Relaxed structures from a DFT study of interstitial N at the Σ5 (210)[001] symmetric tilt grain boundary in fluorite NiSi2

They can include metastable forms and reference structures, such as a clean host or a free molecule. Learned potentials proposed many of the starting structures, and made any amorphous part.

A periodic cell (NNi84Si168), relaxed in r2SCAN with the first 42 atoms held:
253
Lattice="10.7722 0 0 5.3861 12.0437 0 0 0 25.7388" pbc="T T T"
Si 12.147 4.046 0.102
Si 4.014 4.057 0.12
Ni 2.696 5.966 0.09
Si 9.455 10.068 0.102
Si 12.093 10.079 0.12
Ni 10.775 11.988 0.09
Si 9.263 4.115 0.163
Si 6.57 10.136 0.163
Si 6.797 3.93 0.279
Si 14.876 9.952 0.279
Ni 10.621 0.058 0.409
Ni 7.928 6.08 0.409
Si 1.195 1.73 1.262
Si 4.316 1.717 1.298
Si 9.155 1.817 1.287
Si 12.395 7.739 1.298
Si 6.462 7.84 1.287
Si 9.274 7.751 1.262
Ni 6.696 1.787 1.36
Ni 4.003 7.809 1.36
Ni 10.716 3.628 1.915
Ni 8.023 9.65 1.915
Ni 5.268 3.761 1.99
Ni 13.347 9.783 1.99
Si 3.988 5.501 23.761
Si 6.817 5.533 23.784
Si 9.336 5.643 23.813
Si 12.13 5.596 23.805
Si 12.068 11.523 23.761
Si 9.437 11.618 23.805
Si 14.896 11.555 23.784
Si 6.643 11.665 23.813
Ni 5.478 3.757 24.126
Ni 10.667 3.772 24.136
Ni 7.974 9.794 24.136
Ni 13.557 9.779 24.126
Si 9.615 1.795 24.716
Si 6.922 7.817 24.716
Si 6.573 1.77 24.83
Si 3.88 7.792 24.83
Si 2.765 2.062 25.245
Si 10.844 8.084 25.245
Si 12.14 5.439 2.308
Si 3.983 5.64 2.287
Si 9.449 11.462 2.296
Si 12.06 11.659 2.279
Si 6.72 5.471 2.421
Si 9.371 5.467 2.361
Si 6.678 11.492 2.353
Si 14.799 11.491 2.419
Ni 2.707 1.203 3.009
Ni 10.78 7.223 3.013
Ni 8.143 1.21 3.215
Ni 5.458 7.233 3.217
Si 1.351 3.011 3.619
Si 6.712 2.988 3.596
Si 9.417 9.019 3.642
Si 14.794 9.006 3.591
Si 4.012 3.023 3.692
Si 9.44 3.018 3.709
Si 6.759 9.028 3.73
Si 12.094 9.037 3.689
Ni 2.661 4.861 4.147
Ni 10.737 10.875 4.128
Ni 8.096 4.832 4.201
Ni 5.408 10.853 4.192
Si 1.387 0.578 4.819
Si 4.036 0.597 4.816
Si 9.463 6.595 4.833
Si 12.102 6.619 4.83
Si 6.718 0.569 4.864
Si 9.46 0.567 4.884
Si 4.043 6.59 4.875
Si 6.761 6.586 4.902
Ni 10.835 2.387 5.43
Ni 5.377 2.373 5.488
Ni 8.135 8.38 5.494
Ni 13.465 8.386 5.48
Si 4.03 4.208 5.989
Si 6.739 4.177 6
Si 9.451 4.183 5.999
Si 12.147 4.206 5.992
Si 6.761 10.203 5.992
Si 9.458 10.22 5.979
Si 12.108 10.218 5.965
Si 14.823 10.19 5.987
Ni 10.791 5.971 6.639
Ni 8.116 11.992 6.619
Ni 5.388 5.953 6.677
Ni 13.453 11.969 6.656
Si 9.428 1.741 7.162
Si 1.395 1.759 7.174
Si 4.062 1.748 7.291
Si 6.733 1.735 7.281
Si 6.757 7.735 7.255
Si 9.445 7.748 7.264
Si 4.043 7.754 7.282
Si 12.153 7.755 7.283
Ni 10.793 9.575 7.73
Ni 2.705 3.578 7.77
Ni 8.106 3.555 7.759
Ni 5.422 9.574 7.758
Si 9.454 5.34 8.431
Si 12.123 5.351 8.437
Si 14.805 11.312 8.424
Si 6.777 11.353 8.386
Si 9.464 11.358 8.403
Si 4.084 5.313 8.504
Si 6.737 5.302 8.472
Si 12.127 11.332 8.467
Ni 10.787 1.107 8.863
Ni 8.092 7.099 9.05
Ni 5.397 1.091 9.082
Ni 13.487 7.096 9.085
Si 1.322 2.941 9.541
Si 9.478 2.889 9.519
Si 6.776 8.932 9.548
Si 9.445 8.956 9.54
Si 4.039 2.946 9.644
Si 4.079 8.918 9.639
Si 12.098 8.938 9.608
Si 6.795 2.884 9.657
Ni 10.782 4.724 10.247
Ni 8.142 10.747 10.207
Ni 13.454 10.674 10.212
Ni 5.442 4.666 10.266
Si 1.413 0.535 10.597
Si 9.482 0.323 10.698
Si 6.72 0.371 10.934
Si 4.085 0.512 10.905
Si 4.04 6.407 10.946
Si 9.353 6.482 10.929
Si 12.182 6.514 10.905
Si 6.835 6.348 10.96
Ni 8.249 2.143 11.266
Ni 2.584 2.266 11.27
Ni 5.503 8.219 11.261
Ni 10.695 8.252 11.261
N 5.53 11.777 11.582
Si 9.245 4.158 11.832
Si 6.473 10.248 11.76
Si 9.654 10.264 11.936
Si 12.283 4.244 11.974
Si 5.324 3.924 12.371
Si 13.433 10.002 12.376
Ni 5.396 0.065 12.96
Si 4.047 1.954 13
Si 6.743 1.964 12.972
Ni 13.479 6.076 12.982
Si 6.899 7.885 13.031
Si 4.023 8.007 12.969
Si 12.173 8.002 12.984
Si 9.52 1.964 13.12
Si 9.325 8.12 13.13
Si 1.346 2.125 13.219
Ni 8.266 5.882 13.226
Ni 0.085 0.145 13.61
Si 6.985 10.277 14.099
Si 9.717 4.179 14.162
Ni 12.163 4.233 14.239
Si 3.798 4.315 14.178
Si 6.857 4.299 14.15
Ni 9.451 10.265 14.2
Si 11.849 10.328 14.16
Si 14.946 10.349 14.193
Ni 10.881 8.286 14.835
Ni 5.455 8.43 14.778
Ni 2.867 2.297 14.912
Ni 8.071 2.432 14.853
Si 4.103 0.381 15.167
Si 6.698 0.58 15.195
Si 12.169 6.409 15.159
Si 4.016 6.625 15.171
Si 6.799 6.581 15.217
Si 9.423 0.601 15.342
Si 9.439 6.572 15.276
Si 1.404 0.599 15.397
Ni 5.376 4.862 15.901
Ni 13.426 10.835 15.916
Ni 10.696 4.809 16.097
Ni 8.024 10.823 16.086
Si 1.366 3.039 16.486
Si 4.046 9.044 16.509
Si 9.451 9.053 16.463
Si 4.096 3.032 16.603
Si 6.709 3.048 16.559
Si 9.398 3.016 16.634
Si 6.713 9.04 16.592
Si 12.123 9.018 16.561
Ni 5.417 1.162 17.037
Ni 13.49 7.193 17.005
Ni 10.753 1.208 17.14
Ni 8.065 7.211 17.056
Si 4.048 5.441 17.709
Si 6.701 5.455 17.715
Si 12.123 5.454 17.748
Si 12.121 11.44 17.727
Si 14.774 11.465 17.717
Si 9.388 5.452 17.778
Si 6.702 11.468 17.771
Si 9.431 11.464 17.755
Ni 2.705 3.658 18.371
Ni 8.014 3.656 18.393
Ni 5.324 9.67 18.363
Ni 10.774 9.66 18.366
Si 4.046 1.811 18.87
Si 6.707 1.805 18.885
Si 9.396 1.84 18.916
Si 1.344 1.856 18.902
Si 4.007 7.83 18.865
Si 12.131 7.834 18.857
Si 6.71 7.853 18.867
Si 9.413 7.862 18.864
Ni 8.061 0.036 19.521
Ni 2.691 0.061 19.546
Ni 5.365 6.065 19.513
Ni 10.773 6.087 19.543
Si 9.413 4.296 20.13
Si 6.714 10.314 20.118
Si 14.784 10.292 20.14
Si 4.025 4.264 20.17
Si 6.694 4.277 20.151
Si 12.115 4.278 20.157
Si 9.419 10.295 20.151
Si 12.099 10.279 20.162
Ni 5.369 2.425 20.65
Ni 13.451 8.447 20.641
Ni 8.047 8.477 20.624
Ni 10.747 2.466 20.654
Si 6.722 0.647 21.316
Si 1.345 0.704 21.339
Si 9.405 0.667 21.306
Si 4.033 6.673 21.313
Si 6.706 6.69 21.301
Si 9.424 6.728 21.336
Si 4.006 0.677 21.372
Si 12.085 6.703 21.37
Ni 8.07 4.933 21.905
Ni 5.38 10.95 21.903
Ni 10.756 10.925 21.95
Ni 2.678 4.909 21.953
Si 6.745 3.06 22.43
Si 9.39 3.105 22.421
Si 6.702 9.121 22.411
Si 14.822 9.081 22.426
Si 4.038 3.054 22.515
Si 12.082 3.093 22.518
Si 9.383 9.109 22.507
Si 12.12 9.073 22.51
Ni 2.654 1.31 23.137
Ni 8.069 1.269 23.113
Ni 5.376 7.293 23.113
Ni 10.732 7.333 23.136

A periodic cell (NNi84Si168), relaxed in r2SCAN with the first 42 atoms held:
253
Lattice="10.7722 0 0 5.3861 12.0437 0 0 0 25.7388" pbc="T T T"
Si 12.147 4.046 0.102
Si 4.014 4.057 0.12
Ni 2.696 5.966 0.09
Si 9.455 10.068 0.102
Si 12.093 10.079 0.12
Ni 10.775 11.988 0.09
Si 9.263 4.115 0.163
Si 6.57 10.136 0.163
Si 6.797 3.93 0.279
Si 14.876 9.952 0.279
Ni 10.621 0.058 0.409
Ni 7.928 6.08 0.409
Si 1.195 1.73 1.262
Si 4.316 1.717 1.298
Si 9.155 1.817 1.287
Si 12.395 7.739 1.298
Si 6.462 7.84 1.287
Si 9.274 7.751 1.262
Ni 6.696 1.787 1.36
Ni 4.003 7.809 1.36
Ni 10.716 3.628 1.915
Ni 8.023 9.65 1.915
Ni 5.268 3.761 1.99
Ni 13.347 9.783 1.99
Si 3.988 5.501 23.761
Si 6.817 5.533 23.784
Si 9.336 5.643 23.813
Si 12.13 5.596 23.805
Si 12.068 11.523 23.761
Si 9.437 11.618 23.805
Si 14.896 11.555 23.784
Si 6.643 11.665 23.813
Ni 5.478 3.757 24.126
Ni 10.667 3.772 24.136
Ni 7.974 9.794 24.136
Ni 13.557 9.779 24.126
Si 9.615 1.795 24.716
Si 6.922 7.817 24.716
Si 6.573 1.77 24.83
Si 3.88 7.792 24.83
Si 2.765 2.062 25.245
Si 10.844 8.084 25.245
Si 12.136 5.445 2.306
Si 3.981 5.636 2.292
Si 9.444 11.465 2.301
Si 12.06 11.661 2.285
Si 6.719 5.469 2.423
Si 9.37 5.471 2.357
Si 6.673 11.491 2.35
Si 14.799 11.492 2.415
Ni 2.691 1.205 3.009
Ni 10.775 7.228 3.012
Ni 8.156 1.212 3.215
Ni 5.454 7.233 3.221
Si 6.722 2.994 3.571
Si 12.107 3.006 3.647
Si 9.416 9.025 3.644
Si 14.786 9.007 3.594
Si 3.99 3.034 3.663
Si 9.449 3.014 3.734
Si 6.758 9.03 3.731
Si 12.083 9.045 3.686
Ni 2.647 4.864 4.15
Ni 10.73 10.886 4.14
Ni 8.101 4.835 4.198
Ni 5.404 10.849 4.185
Si 1.365 0.58 4.821
Si 4.014 0.604 4.817
Si 9.462 6.6 4.835
Si 12.09 6.622 4.831
Si 6.723 0.577 4.855
Si 9.468 0.569 4.891
Si 4.03 6.597 4.876
Si 6.765 6.591 4.901
Ni 5.37 2.398 5.411
Ni 10.829 2.376 5.502
Ni 8.14 8.388 5.498
Ni 13.44 8.392 5.481
Si 4.021 4.207 5.98
Si 6.737 4.176 5.984
Si 9.449 4.197 6.009
Si 12.137 4.22 6.004
Si 6.745 10.202 5.994
Si 9.446 10.232 5.988
Si 12.097 10.229 5.978
Si 14.813 10.191 5.977
Ni 10.784 5.987 6.643
Ni 8.072 11.996 6.62
Ni 5.385 5.951 6.671
Ni 13.47 11.976 6.653
Si 9.437 1.723 7.248
Si 4.032 1.778 7.185
Si 6.742 1.768 7.181
Si 6.755 7.737 7.249
Si 1.368 1.743 7.271
Si 4.021 7.747 7.272
Si 9.447 7.766 7.278
Si 12.129 7.777 7.292
Ni 5.395 9.554 7.73
Ni 2.703 3.587 7.774
Ni 8.102 3.562 7.753
Ni 10.774 9.614 7.774
Si 9.446 5.343 8.435
Si 12.103 5.347 8.447
Si 14.821 11.319 8.441
Si 6.723 11.351 8.4
Si 9.41 11.383 8.396
Si 4.072 5.332 8.494
Si 6.73 5.311 8.466
Si 12.15 11.352 8.451
Ni 5.388 1.154 8.895
Ni 10.776 1.081 9.033
Ni 8.09 7.104 9.046
Ni 13.465 7.103 9.08
Si 6.743 8.924 9.532
Si 1.336 2.94 9.569
Si 6.736 2.916 9.604
Si 9.413 2.875 9.561
Si 4.052 2.965 9.623
Si 4.08 8.917 9.622
Si 9.405 8.981 9.576
Si 12.117 8.964 9.633
Ni 13.526 10.696 10.233
Ni 8.039 10.752 10.212
Ni 5.422 4.701 10.266
Ni 10.754 4.702 10.253
Si 3.96 0.565 10.604
Si 6.723 0.38 10.703
Si 9.513 0.344 10.945
Si 1.262 0.478 10.919
Si 4.019 6.426 10.937
Si 9.345 6.481 10.932
Si 12.154 6.511 10.895
Si 6.825 6.383 10.952
Ni 2.628 2.237 11.274
Ni 8.088 2.156 11.268
Ni 5.481 8.24 11.265
Ni 10.689 8.258 11.26
N 10.654 11.818 11.555
Si 9.196 4.158 11.841
Si 6.47 10.246 11.831
Si 9.697 10.317 11.902
Si 12.287 4.232 11.959
Si 5.318 3.994 12.388
Si 13.375 9.975 12.375
Si 9.551 1.901 13.031
Ni 13.475 6.064 12.965
Si 6.919 7.932 13.016
Si 3.998 8.004 12.961
Si 12.149 7.971 13
Si 4.048 2.036 13.061
Si 6.712 2.024 13.051
Si 9.372 8.115 13.145
Si 1.264 2.091 13.163
Ni 8.246 5.929 13.239
Ni 5.516 11.99 13.28
Ni 5.412 0.218 13.525
Si 6.888 4.294 14.144
Si 7.043 10.22 14.125
Si 14.952 10.313 14.135
Si 9.726 4.209 14.153
Si 3.751 4.304 14.187
Ni 12.123 4.25 14.217
Ni 9.444 10.225 14.178
Si 11.877 10.31 14.227
Ni 8.188 2.445 14.835
Ni 5.454 8.42 14.763
Ni 2.745 2.309 14.914
Ni 10.896 8.273 14.87
Si 9.48 0.555 15.245
Si 12.184 6.404 15.16
Si 4.035 6.607 15.176
Si 6.79 6.571 15.217
Si 1.352 0.545 15.299
Si 4.039 0.454 15.303
Si 6.771 0.625 15.297
Si 9.434 6.567 15.278
Ni 5.379 4.803 15.888
Ni 13.489 10.829 15.919
Ni 10.711 4.832 16.109
Ni 8.01 10.826 16.093
Si 6.744 3.016 16.538
Si 12.106 3.05 16.516
Si 4.073 9.032 16.52
Si 9.445 9.049 16.462
Si 4.078 2.983 16.58
Si 9.432 3.028 16.638
Si 6.705 9.031 16.6
Si 12.155 9.022 16.566
Ni 13.515 7.187 17.005
Ni 5.432 1.174 17.108
Ni 10.753 1.175 17.089
Ni 8.05 7.205 17.057
Si 4.059 5.416 17.706
Si 6.699 5.433 17.71
Si 12.14 11.436 17.716
Si 14.792 11.45 17.733
Si 9.387 5.455 17.779
Si 12.14 5.455 17.754
Si 6.699 11.46 17.782
Si 9.439 11.462 17.752
Ni 2.707 3.644 18.372
Ni 8.028 3.647 18.387
Ni 5.338 9.653 18.384
Ni 10.785 9.661 18.355
Si 1.346 1.837 18.878
Si 4.055 1.819 18.901
Si 6.718 1.814 18.922
Si 9.399 1.819 18.89
Si 4.016 7.82 18.872
Si 6.715 7.838 18.878
Si 12.142 7.83 18.855
Si 9.416 7.86 18.858
Ni 8.063 0.027 19.524
Ni 2.7 0.057 19.545
Ni 5.368 6.05 19.512
Ni 10.778 6.086 19.541
Si 6.704 4.267 20.149
Si 9.42 4.296 20.127
Si 6.726 10.309 20.124
Si 14.786 10.284 20.142
Si 4.026 4.254 20.173
Si 12.116 4.275 20.155
Si 9.428 10.289 20.151
Si 12.101 10.273 20.167
Ni 10.748 2.454 20.632
Ni 13.453 8.44 20.643
Ni 8.059 8.471 20.627
Ni 5.375 2.431 20.678
Si 6.725 0.644 21.318
Si 1.347 0.699 21.338
Si 9.408 0.661 21.307
Si 4.035 6.666 21.311
Si 6.71 6.685 21.299
Si 9.433 6.724 21.338
Si 4.011 0.676 21.374
Si 12.085 6.7 21.372
Ni 8.076 4.93 21.904
Ni 5.382 10.944 21.904
Ni 2.675 4.906 21.952
Ni 10.756 10.923 21.953
Si 6.751 3.063 22.44
Si 9.396 3.099 22.414
Si 6.706 9.116 22.41
Si 14.824 9.077 22.428
Si 4.037 3.055 22.522
Si 12.081 3.089 22.513
Si 9.387 9.107 22.511
Si 12.122 9.071 22.512
Ni 2.653 1.31 23.136
Ni 8.073 1.268 23.113
Ni 5.378 7.29 23.112
Ni 10.734 7.332 23.139

A periodic cell (NNi84Si168), relaxed in r2SCAN with the first 42 atoms held:
253
Lattice="10.7722 0 0 5.3861 12.0437 0 0 0 25.7388" pbc="T T T"
Si 12.147 4.046 0.102
Si 4.014 4.057 0.12
Ni 2.696 5.966 0.09
Si 9.455 10.068 0.102
Si 12.093 10.079 0.12
Ni 10.775 11.988 0.09
Si 9.263 4.115 0.163
Si 6.57 10.136 0.163
Si 6.797 3.93 0.279
Si 14.876 9.952 0.279
Ni 10.621 0.058 0.409
Ni 7.928 6.08 0.409
Si 1.195 1.73 1.262
Si 4.316 1.717 1.298
Si 9.155 1.817 1.287
Si 12.395 7.739 1.298
Si 6.462 7.84 1.287
Si 9.274 7.751 1.262
Ni 6.696 1.787 1.36
Ni 4.003 7.809 1.36
Ni 10.716 3.628 1.915
Ni 8.023 9.65 1.915
Ni 5.268 3.761 1.99
Ni 13.347 9.783 1.99
Si 3.988 5.501 23.761
Si 6.817 5.533 23.784
Si 9.336 5.643 23.813
Si 12.13 5.596 23.805
Si 12.068 11.523 23.761
Si 9.437 11.618 23.805
Si 14.896 11.555 23.784
Si 6.643 11.665 23.813
Ni 5.478 3.757 24.126
Ni 10.667 3.772 24.136
Ni 7.974 9.794 24.136
Ni 13.557 9.779 24.126
Si 9.615 1.795 24.716
Si 6.922 7.817 24.716
Si 6.573 1.77 24.83
Si 3.88 7.792 24.83
Si 2.765 2.062 25.245
Si 10.844 8.084 25.245
Si 12.135 5.446 2.3
Si 3.98 5.64 2.286
Si 9.446 11.467 2.303
Si 12.062 11.662 2.289
Si 6.717 5.473 2.417
Si 9.368 5.471 2.356
Si 6.68 11.495 2.357
Si 14.798 11.495 2.421
Ni 2.704 1.209 3.01
Ni 10.774 7.232 3.012
Ni 8.15 1.216 3.221
Ni 5.454 7.241 3.207
Si 1.343 3.005 3.64
Si 6.711 2.991 3.593
Si 9.416 9.034 3.644
Si 14.793 9.016 3.588
Si 4.009 3.029 3.69
Si 9.452 3.015 3.732
Si 6.753 9.038 3.729
Si 12.077 9.058 3.681
Ni 2.65 4.868 4.136
Ni 10.732 10.895 4.147
Ni 8.092 4.839 4.194
Ni 5.407 10.86 4.192
Si 1.385 0.583 4.827
Si 4.02 0.613 4.833
Si 9.45 6.61 4.827
Si 12.096 6.63 4.823
Si 6.73 0.583 4.878
Si 9.466 0.576 4.9
Si 4.023 6.61 4.853
Si 6.764 6.607 4.883
Ni 5.379 2.387 5.489
Ni 10.845 2.37 5.489
Ni 8.13 8.408 5.493
Ni 13.446 8.414 5.46
Si 4.018 4.218 5.973
Si 6.747 4.188 5.996
Si 9.461 4.189 5.983
Si 12.142 4.219 5.988
Si 6.75 10.227 6.007
Si 12.104 10.245 5.982
Si 14.817 10.207 5.986
Si 9.439 10.253 5.993
Ni 5.37 5.982 6.64
Ni 10.776 5.985 6.626
Ni 8.086 12.021 6.639
Ni 13.477 11.987 6.673
Si 6.736 7.762 7.238
Si 12.107 7.802 7.243
Si 6.745 1.745 7.272
Si 9.472 1.726 7.252
Si 1.367 1.759 7.283
Si 4.056 1.764 7.283
Si 4.024 7.792 7.252
Si 9.448 7.78 7.252
Ni 8.152 3.546 7.738
Ni 2.698 3.6 7.766
Ni 5.402 9.603 7.757
Ni 10.77 9.629 7.758
Si 4.074 5.342 8.445
Si 6.787 5.321 8.367
Si 9.455 5.356 8.428
Si 12.111 5.372 8.415
Si 6.737 11.398 8.429
Si 9.399 11.392 8.441
Si 12.157 11.36 8.486
Si 14.809 11.359 8.481
Ni 8.086 7.126 9.017
Ni 13.428 7.174 9.031
Ni 5.4 1.076 9.068
Ni 10.783 1.115 9.068
Si 9.349 9.026 9.519
Si 4.073 2.935 9.595
Si 6.82 2.873 9.601
Si 9.472 2.94 9.578
Si 1.36 2.981 9.603
Si 6.715 8.92 9.555
Si 4.048 8.976 9.624
Si 12.063 9.033 9.634
Ni 5.53 4.647 10.094
Ni 8.022 10.784 10.25
Ni 10.807 4.776 10.271
Ni 13.488 10.74 10.274
Si 4.054 6.423 10.686
Si 11.964 6.705 10.73
Si 6.723 0.442 10.945
Si 4.1 0.493 10.9
Si 9.328 6.521 10.887
Si 9.506 0.379 10.969
Si 1.248 0.494 10.966
Si 6.805 6.322 10.951
Ni 10.559 8.367 11.249
Ni 2.65 2.24 11.273
Ni 8.175 2.245 11.291
Ni 5.412 8.173 11.264
N 3.357 5.247 11.82
Si 6.497 10.182 11.842
Si 9.138 4.265 11.852
Si 12.491 4.481 11.972
Si 9.514 10.3 11.985
Si 4.785 4.089 12.176
Si 13.328 9.953 12.37
Si 12.15 7.907 12.942
Ni 5.389 0.049 12.967
Si 9.624 1.916 13.031
Si 4.092 1.963 13.03
Si 6.642 2.045 12.974
Si 6.847 7.909 13.034
Si 4.007 8.021 13.039
Si 1.289 2.131 13.125
Si 9.293 8.117 13.153
Ni 5.539 11.92 13.226
Ni 8.119 5.938 13.312
Ni 2.782 6.149 13.563
Si 6.662 4.278 14
Si 9.697 4.202 14.149
Si 14.942 10.28 14.118
Ni 12.142 4.188 14.228
Si 7.038 10.204 14.151
Ni 9.443 10.255 14.239
Si 11.82 10.306 14.168
Si 3.81 4.212 14.403
Ni 8.163 2.394 14.775
Ni 10.847 8.268 14.833
Ni 5.489 8.449 14.833
Ni 2.791 2.198 14.889
Si 6.728 0.584 15.138
Si 4.102 0.356 15.195
Si 9.478 0.528 15.2
Si 1.332 0.504 15.27
Si 6.774 6.547 15.25
Si 9.413 6.539 15.281
Si 12.138 6.451 15.3
Si 4.102 6.637 15.34
Ni 13.446 10.812 15.871
Ni 5.419 4.775 15.96
Ni 10.705 4.803 16.106
Ni 8.013 10.822 16.114
Si 1.348 3.007 16.47
Si 6.786 2.995 16.524
Si 4.045 9.033 16.531
Si 9.431 9.038 16.472
Si 12.145 8.976 16.538
Si 4.071 2.954 16.599
Si 9.395 3.004 16.604
Si 6.735 9.026 16.638
Ni 5.446 1.146 17.009
Ni 10.731 1.164 17.056
Ni 8.064 7.183 17.084
Ni 13.51 7.192 17.117
Si 4.054 5.402 17.734
Si 6.728 5.408 17.744
Si 12.14 11.419 17.696
Si 14.764 11.441 17.699
Si 9.394 5.428 17.789
Si 12.134 5.432 17.759
Si 6.692 11.462 17.776
Si 9.448 11.457 17.751
Ni 10.788 9.641 18.343
Ni 2.697 3.621 18.362
Ni 8.045 3.619 18.404
Ni 5.327 9.66 18.383
Si 1.328 1.819 18.86
Si 4.066 1.789 18.867
Si 6.713 1.788 18.87
Si 9.41 1.8 18.883
Si 4.023 7.831 18.927
Si 6.707 7.832 18.886
Si 9.426 7.844 18.872
Si 12.135 7.83 18.899
Ni 8.058 0.014 19.511
Ni 2.7 0.052 19.539
Ni 5.372 6.043 19.525
Ni 10.781 6.069 19.552
Si 6.71 4.255 20.148
Si 9.425 4.277 20.133
Si 6.725 10.309 20.122
Si 9.427 10.283 20.141
Si 14.781 10.28 20.148
Si 4.022 4.243 20.169
Si 12.118 4.255 20.156
Si 12.1 10.263 20.159
Ni 5.376 2.413 20.646
Ni 10.753 2.434 20.635
Ni 8.056 8.469 20.628
Ni 13.45 8.447 20.681
Si 6.729 0.637 21.309
Si 1.357 0.692 21.338
Si 9.4 0.653 21.299
Si 4.031 6.662 21.319
Si 6.716 6.678 21.308
Si 9.427 6.717 21.339
Si 4.006 0.671 21.372
Si 12.089 6.694 21.376
Ni 8.076 4.919 21.908
Ni 5.384 10.945 21.903
Ni 10.754 10.921 21.944
Ni 2.677 4.897 21.953
Si 6.745 3.052 22.43
Si 9.399 3.09 22.412
Si 6.705 9.117 22.413
Si 14.829 9.081 22.44
Si 4.043 3.045 22.514
Si 12.08 3.08 22.513
Si 9.386 9.107 22.51
Si 12.116 9.074 22.523
Ni 2.657 1.308 23.139
Ni 8.071 1.265 23.112
Ni 5.379 7.288 23.112
Ni 10.731 7.331 23.137
